Relaxed structures: amorphous Sb19Ge18Te63

A learned potential made each cell by melting and quenching, and DFT then relaxed it at 0 K.

A cell of the glass, with its volume free (Ge18Sb20Te64), relaxed in r2SCAN+rVV10:
102
Lattice="15.1629 0 0 0 15.1629 0 0 0 15.1629" pbc="T T T"
Te 10.07 5.368 0.382
Sb 7.888 11.24 1.024
Te 10.314 13.213 0.996
Te 2.84 1.053 1.221
Te 9.19 8.729 1.179
Te 2.754 5.348 1.308
Te 4.917 10.3 1.409
Te 13.941 8.977 1.518
Sb 3.966 13.072 1.503
Te 6.615 14.875 1.451
Te 7.394 4.779 1.742
Sb 1.656 8.995 1.74
Te 13.389 1.188 2.1
Te 1.313 11.847 2.089
Sb 0.673 3.571 2.373
Sb 11.845 3.496 2.911
Te 13.879 5.527 2.891
Te 4.673 1.751 3.261
Sb 13.215 10.994 3.386
Te 9.339 1.459 3.587
Ge 8.344 3.819 3.919
Ge 6.867 13.796 4.12
Te 7.988 11.328 4.157
Te 0.939 15.084 4.189
Te 6.475 7.608 4.255
Te 2 7.995 4.418
Te 4.264 13.115 4.431
Sb 3.957 5.867 4.516
Ge 5.407 10.354 4.527
Te 10.002 5.785 4.606
Te 12.26 13.887 4.782
Ge 2.764 1.555 5.127
Te 11.494 9.653 5.201
Te 1.579 3.892 5.252
Te 0.205 10.907 5.336
Te 12.667 2.727 5.587
Te 6.512 3.464 5.718
Sb 10.457 0.96 6.32
Ge 11.252 12.037 6.4
Sb 14.775 13.61 6.372
Ge 11.528 4.917 6.582
Ge 6.116 7.898 6.799
Te 13.764 6.31 6.858
Ge 2.568 10.135 6.978
Te 7.728 14.386 6.997
Te 4.01 6.462 7.339
Ge 13.686 9.586 7.41
Te 5.444 10.412 7.397
Sb 8.745 11.708 7.403
Te 3.563 1.327 7.607
Te 8.485 2.806 7.564
Sb 4.437 13.747 7.657
Te 8.362 7.327 7.961
Sb 14.675 1.211 8.139
Te 1.962 12.529 8.316
Te 12.932 12.05 8.414
Te 1.021 8.764 8.823
Te 12.081 0.621 8.896
Te 10.929 4.546 9.164
Ge 12.87 6.329 9.328
Te 6.105 4.421 9.725
Ge 7.726 14.233 9.7
Te 11.786 8.717 9.764
Sb 3.185 3.844 10.027
Te 9.609 12.519 10.05
Sb 7.824 8.837 10.338
Te 5.378 13.312 10.349
Te 0.655 15.07 10.369
Te 0.263 2.691 10.586
Te 5.06 8.27 10.752
Sb 1.965 10.474 10.935
Te 8.512 1.222 11.04
Te 14.891 6.031 10.974
Te 3.888 1.375 11.284
Te 14.629 11.686 11.362
Ge 6.223 2.523 11.5
Te 11.745 3.313 12.002
Te 8.831 6.832 12.111
Ge 5.757 5.985 12.222
Sb 13.262 9.228 12.184
Te 2.944 5.567 12.328
Ge 13.57 4.916 12.988
Te 7.495 10.775 13.264
Te 11.319 10.891 13.324
Te 1.704 8.866 13.363
Te 12.989 14.63 13.389
Ge 9.387 3.697 13.472
Te 3.207 12.72 13.467
Sb 4.553 9.799 13.619
Sb 9.563 14.438 13.599
Te 6.746 14.229 13.921
Te 6.261 3.375 13.982
Ge 7.941 8.315 14.1
Te 0.579 14.739 14.128
Te 15.138 3.197 14.306
Te 12.4 6.795 14.254
Sb 0.681 11.8 14.334
Sb 3.233 3.424 14.382
Ge 12.602 1.773 14.769
Te 5.603 7.283 14.822
Ge 12.692 12.381 15.087
Te 9.822 1.604 15.159

A cell of the glass, with its volume free (Ge18Sb18Te62), relaxed in r2SCAN+rVV10:
98
Lattice="14.9328 0 0 0 14.9328 0 0 0 14.9328" pbc="T T T"
Te 10.491 7.251 0.048
Sb 0.09 2.878 0.448
Sb 7.392 14.09 0.508
Sb 10.932 1.864 0.58
Sb 9.051 9.636 0.571
Te 2.988 1.012 0.745
Ge 8.266 5.652 0.663
Te 0.593 12.829 0.669
Te 6.643 7.801 0.949
Sb 12.334 13.198 0.894
Sb 1.694 6.721 0.972
Ge 13.778 9.569 1.218
Ge 5.341 2.021 1.644
Te 4.92 4.631 1.556
Sb 3.353 11.845 1.614
Te 13.312 1.233 2.043
Te 9.89 14.486 2.067
Te 6.163 11.183 2.295
Te 0.176 4.847 2.498
Te 11.507 5.305 2.597
Ge 12.192 8.015 2.626
Ge 3.208 14.37 2.866
Ge 8.872 5.84 3.349
Te 9.844 9.132 3.315
Ge 0.261 12.425 3.255
Te 12.671 11.953 3.537
Te 7.876 3.258 3.746
Te 1.848 10.427 3.702
Te 5.488 0.239 3.881
Te 3.438 7.179 4.232
Ge 5.102 4.917 4.384
Te 1.166 14.565 4.552
Te 11.31 2.085 4.798
Te 13.648 7.815 4.928
Ge 6.57 11.406 4.86
Te 3.089 3.223 5.145
Ge 12.363 5.577 5.096
Te 9.055 12.32 5.067
Sb 1.379 5.554 5.407
Te 6.652 8.871 5.583
Te 4.773 12.975 5.865
Te 13.438 3.381 5.989
Te 9.93 5.983 6.002
Sb 9.144 3.217 6.282
Te 8.239 14.586 6.51
Te 6.173 5.606 6.933
Te 14.314 10.808 6.869
Ge 4.262 7.696 6.988
Te 10.615 9.489 7.03
Sb 11.927 12.355 6.967
Te 13.665 14.723 6.99
Te 5.807 1.801 7.181
Ge 4.036 3.882 7.826
Te 2.863 10.296 7.787
Ge 3.797 0.045 7.905
Sb 0.844 12.971 7.939
Te 2.118 6.193 8.149
Sb 7.744 9.178 8.259
Sb 10.319 0.41 8.451
Te 1.826 1.925 8.598
Te 13.061 5.998 8.612
Te 6.815 11.709 8.936
Ge 11.307 7.916 8.98
Ge 0.945 8.714 9.015
Te 9.075 6.45 9.391
Te 11.004 4.189 9.468
Te 5.436 7.788 9.629
Te 10.927 12.878 9.697
Ge 6.346 1.77 9.751
Te 13.141 2.042 9.771
Sb 4.458 10.452 10.195
Te 4.919 14.603 10.403
Te 14.751 12.114 10.457
Te 8.823 1.72 10.573
Te 5.084 3.911 10.632
Sb 2.833 2.132 11.236
Te 11.973 9.08 11.185
Ge 13.101 14.576 11.307
Te 2.32 8.339 11.388
Te 1.232 4.623 11.54
Ge 14.149 2.926 12.027
Te 2.17 12.78 11.979
Sb 10.18 6.892 12.121
Te 8.385 9.092 12.209
Te 0.324 0.728 12.854
Te 7.655 5.081 12.972
Sb 6.16 7.493 13.019
Te 8.447 12.98 13.079
Sb 1.124 10.226 13.165
Te 11.149 0.084 13.302
Te 6.104 11.338 13.277
Te 12.775 4.125 13.892
Te 2.826 4.8 14.089
Te 4.455 13.506 14.057
Te 14.471 7.624 14.303
Te 11.875 10.669 14.51
Te 7.097 1.833 14.596
Te 3.435 9.592 14.633

A cell of the glass, with its volume free (Ge18Sb20Te64), relaxed in r2SCAN+rVV10:
102
Lattice="15.1206 0 0 0 15.1206 0 0 0 15.1206" pbc="T T T"
Te 3.864 4.414 0.008
Te 11.02 12.072 0.195
Te 2.006 0.823 0.417
Te 7.103 7.074 0.523
Sb 9.79 3.174 0.627
Te 2.929 8.412 0.757
Te 0.333 11.545 0.946
Sb 4.496 14.883 1.341
Te 8.968 0.34 1.37
Ge 4.666 6.583 1.362
Te 13.932 7.101 1.424
Te 13.385 15.08 1.353
Te 15.087 4.607 1.651
Sb 11.001 9.223 1.667
Te 5.795 2.171 2.317
Sb 13.004 12.394 2.395
Te 7.232 12.249 2.511
Ge 11.173 0.591 2.701
Te 11.497 3.156 2.963
Te 9.955 6.806 3.014
Sb 8.386 9.565 2.973
Ge 0.476 0.253 3.08
Sb 0.486 8.807 3.075
Te 3.568 3.423 3.434
Te 3.016 12.01 3.419
Te 5.227 5.642 3.763
Te 5.265 8.826 4.212
Ge 5.413 11.467 4.191
Te 13.209 9.715 4.542
Te 10.883 13.835 4.502
Sb 8.193 2.457 4.647
Te 14.667 2.266 4.682
Te 1.501 6.672 4.651
Te 15.021 13.088 4.656
Te 3.259 0.35 4.981
Te 12.734 5.476 5.393
Te 7.297 14.95 5.409
Sb 10.846 7.587 5.616
Te 8.887 10.629 5.652
Ge 3.155 8.292 5.89
Ge 2.737 12.846 6.003
Sb 13.171 14.455 6.25
Ge 1.484 1.74 6.356
Te 6.154 3.461 6.377
Te 10.437 2.535 6.548
Te 8.473 6.192 6.587
Te 5.375 12.248 6.67
Ge 6.801 8.419 6.885
Te 2.677 4 7.04
Ge 14.115 9.87 7.084
Te 1.736 10.232 7.091
Sb 5.326 0.843 7.154
Sb 9.485 0.136 7.665
Ge 13.468 5.641 7.846
Te 4.478 7.107 7.777
Te 12.864 12.143 7.916
Ge 10.144 10.251 8.09
Te 0.448 0.274 8.337
Te 0.585 6.967 8.304
Ge 8.412 3.758 8.415
Te 13.86 3.279 8.855
Te 11.689 7.283 8.988
Te 8.499 12.381 8.983
Te 2.447 13.578 9.05
Te 7.539 1.14 9.499
Te 8.235 8.521 9.458
Te 2.797 3.148 9.658
Te 11.669 0.155 9.831
Te 6.59 5.392 9.888
Sb 14.038 8.708 9.866
Te 10.629 4.233 10.211
Te 4.601 10.812 10.31
Ge 7.22 10.602 10.639
Sb 0.51 4.813 10.686
Ge 10.31 13.211 10.815
Sb 5.375 3.367 11.357
Te 11.438 10.911 11.351
Te 2.94 14.862 11.539
Sb 9.864 1.724 11.742
Te 2.644 6.928 11.668
Sb 8.952 5.626 11.991
Te 1.062 10.867 11.951
Te 13.737 6.881 12.151
Sb 5.543 13.235 12.5
Te 13.86 14.126 12.564
Ge 4.564 5.518 12.808
Te 0.927 2.967 12.921
Sb 3.676 9.706 12.901
Te 9.203 14.223 12.901
Te 6.238 7.621 13.082
Te 7.7 11.06 13.105
Te 7.692 3.391 13.272
Ge 12.784 11.907 13.368
Sb 1.391 13.46 13.668
Ge 0.941 7.352 13.82
Te 11.785 2.434 13.887
Sb 14.413 9.855 13.997
Te 6.029 0.398 14.18
Te 11.116 5.577 14.233
Te 10.246 8.333 14.243
Ge 1.274 4.961 14.57
Te 4.146 12.024 14.616

A cell of the glass, with its volume free (Ge18Sb18Te62), relaxed in r2SCAN+rVV10:
98
Lattice="14.8704 0 0 0 14.8704 0 0 0 14.8704" pbc="T T T"
Te 6.717 13.661 0.236
Te 3.045 6.595 0.519
Te 6.051 10.288 0.513
Te 10.955 5.481 0.579
Te 9.235 1.622 0.765
Ge 11.382 14.21 0.938
Te 1.969 3.052 1.131
Sb 14.285 4.44 1.086
Te 9.724 11.757 1.115
Te 12.802 1.931 1.155
Sb 0.607 0.447 1.53
Ge 6.726 1.115 1.603
Ge 4.721 8.267 1.553
Sb 8.489 8.931 1.774
Sb 12.417 10.076 1.841
Te 13.727 12.752 1.815
Te 3.189 13.745 2.036
Ge 1.549 11.095 2.154
Te 0.006 8.741 2.519
Te 6.579 6.642 2.579
Te 11.026 7.341 2.736
Ge 5.601 11.566 2.975
Te 3.619 9.655 3.491
Te 4.915 3.377 3.709
Te 1.662 5.917 3.711
Sb 9.585 12.254 3.971
Te 7.313 14.464 4.034
Te 11.668 4.467 4.126
Sb 2.131 3.202 4.292
Te 9.227 3.156 4.304
Te 7.647 10.102 4.341
Te 11.524 14.712 4.474
Te 0.68 12.595 4.713
Te 11.806 10.566 4.904
Sb 5.83 7.249 5.266
Sb 4.839 0.193 5.545
Ge 13.037 12.836 5.495
Te 14.385 6.17 5.571
Te 13.548 1.978 5.79
Te 8.57 7.067 5.967
Te 4.604 12.228 6.022
Te 5.633 4.49 6.115
Sb 9.028 0.392 6.532
Sb 8.683 4.402 6.857
Te 11.401 5.582 6.863
Te 2.476 8.655 6.932
Ge 14.737 3.946 7.063
Te 2.428 3.796 7.246
Te 2.136 0.229 7.342
Sb 2.016 12.266 7.316
Te 9.097 12.478 7.334
Te 6.363 1.006 7.799
Te 13.749 9.467 7.905
Ge 0.513 7.299 7.999
Te 13.254 13.114 8.107
Ge 12.986 0.872 8.175
Sb 10.823 9.141 8.159
Te 6.332 9.718 8.288
Sb 6.147 12.585 8.787
Te 10.589 1.543 8.909
Te 4.676 6.156 9.447
Te 13.722 4.381 9.534
Te 10.825 6.723 9.577
Sb 3.808 9.02 9.568
Ge 1.483 5.419 9.845
Te 7.676 6.19 9.85
Ge 10.162 13.097 9.815
Ge 2.276 0.005 10.008
Te 14.67 1.746 10.142
Te 3.984 2.189 10.274
Te 3.737 12.477 10.345
Te 10.959 10.511 10.622
Ge 13.631 9.588 10.728
Te 0.117 11.847 10.881
Sb 7.708 9.356 11.091
Te 7.854 1.84 11.17
Te 7.799 12.415 11.299
Te 1.432 7.64 11.436
Ge 8.224 4.371 11.825
Te 2.157 3.672 12.039
Ge 5.477 0.949 12.142
Te 5.142 9.137 12.313
Te 10.779 4.126 12.398
Sb 3.912 6.352 12.448
Sb 11.36 6.972 13.096
Te 11.646 14.165 13.085
Te 14.346 4.885 13.233
Ge 13.225 1.617 13.266
Ge 8.822 0.113 13.403
Te 0.813 0.131 13.559
Te 8.737 7.936 13.594
Sb 14.491 12.197 13.667
Te 6.666 5.005 13.847
Te 12.881 9.598 13.872
Te 5.246 2.607 14.229
Te 2.02 10.636 14.309
Te 4.066 14.131 14.279
Ge 0.511 8.296 14.617

A cell of the glass, with its volume free (Ge18Sb20Te64), relaxed in r2SCAN+rVV10:
102
Lattice="15.1935 0 0 0 15.1935 0 0 0 15.1935" pbc="T T T"
Ge 0.466 2.083 0.033
Sb 6.306 11 0.077
Te 13.052 14.92 0.067
Te 2.489 4.018 0.238
Te 3.608 9.423 0.194
Te 0.601 11.692 0.189
Ge 13.797 9.702 0.839
Te 4.735 13.493 0.755
Ge 7.492 3.154 0.911
Ge 11.325 2.964 1.377
Te 10.069 10.805 1.429
Ge 6.681 15.1 1.482
Te 13.66 4.596 1.57
Sb 10.188 13.74 1.582
Sb 14.71 13.68 1.998
Te 1.664 0.464 2.11
Te 9.212 4.728 2.103
Te 5.565 2.134 2.355
Te 0.301 8.064 2.386
Te 5.652 6.522 2.463
Sb 4.005 8.805 2.978
Te 12.931 10.954 3.223
Sb 8.458 9.282 3.326
Te 6.046 10.756 3.46
Te 7.958 13.882 3.461
Te 11.95 15.1 3.487
Ge 13.806 6.315 3.6
Te 2.015 11.695 3.612
Sb 14.851 1.826 3.804
Te 11.333 7.19 3.862
Ge 0.009 10.04 4.149
Te 1.643 3.773 4.393
Te 8.685 1.428 4.777
Te 4.576 0.057 4.983
Sb 4.886 5.098 5.338
Te 7.169 6.933 5.467
Te 9.39 10.684 5.549
Te 12.786 3.564 5.585
Sb 11.899 9.317 5.681
Sb 15.017 5.324 5.946
Te 2.935 7.027 5.919
Te 0.326 15.182 5.88
Te 10.886 14.671 6.016
Ge 6.642 0.862 6.403
Te 2.395 11.287 6.4
Te 15.138 9.118 6.543
Ge 4.042 13.329 6.73
Ge 2.265 1.669 6.838
Te 9.08 3.561 6.796
Te 6.378 12.143 6.949
Te 12.839 12.706 6.862
Te 5.211 8.554 7.484
Sb 13.458 1.788 7.795
Te 11.13 7.105 7.828
Ge 6.812 2.851 7.876
Te 4.801 4.413 8.116
Sb 8.327 6.532 8.051
Te 7.255 14.351 8.269
Te 0.582 3.269 8.477
Te 11.016 11.868 8.729
Te 7.724 9.223 8.821
Te 2.956 14.764 8.793
Sb 0.687 12.949 9.049
Sb 9.927 1.213 9.199
Te 3.885 10.42 9.177
Te 11.887 3.05 9.892
Te 1.389 7.153 9.854
Te 7.579 2.286 10.317
Te 14.029 14.785 10.387
Te 13.69 9.914 10.529
Sb 11.013 7.962 10.608
Ge 11.9 13.26 10.781
Te 12.926 5.932 11.075
Sb 1.452 1.667 11.192
Te 8.964 5.959 11.288
Te 5.131 6.937 11.438
Sb 3.022 8.909 11.405
Te 3.826 3.167 11.536
Ge 14.756 7.705 11.589
Te 1.614 12.029 11.553
Sb 7.388 12.932 11.584
Te 10.122 14.914 11.723
Sb 7.446 8.486 11.796
Te 5.461 14.933 12.044
Te 14.904 3.458 12.539
Te 5.441 10.933 12.503
Te 12.472 11.387 12.59
Ge 1.898 5.082 12.952
Ge 3.783 13.256 13.277
Ge 14.831 13.328 13.272
Te 1.801 0.185 13.679
Te 11.161 3.36 13.871
Te 6.451 4.148 13.924
Te 8.693 12.329 14.006
Ge 4.272 2.32 14.139
Ge 13.162 5.686 14.104
Te 0.342 7.404 14.052
Sb 9.452 5.682 14.283
Te 11.424 7.713 14.63
Sb 4.97 6.786 14.815
Te 7.465 8.092 14.826
Te 8.621 0.956 15.16
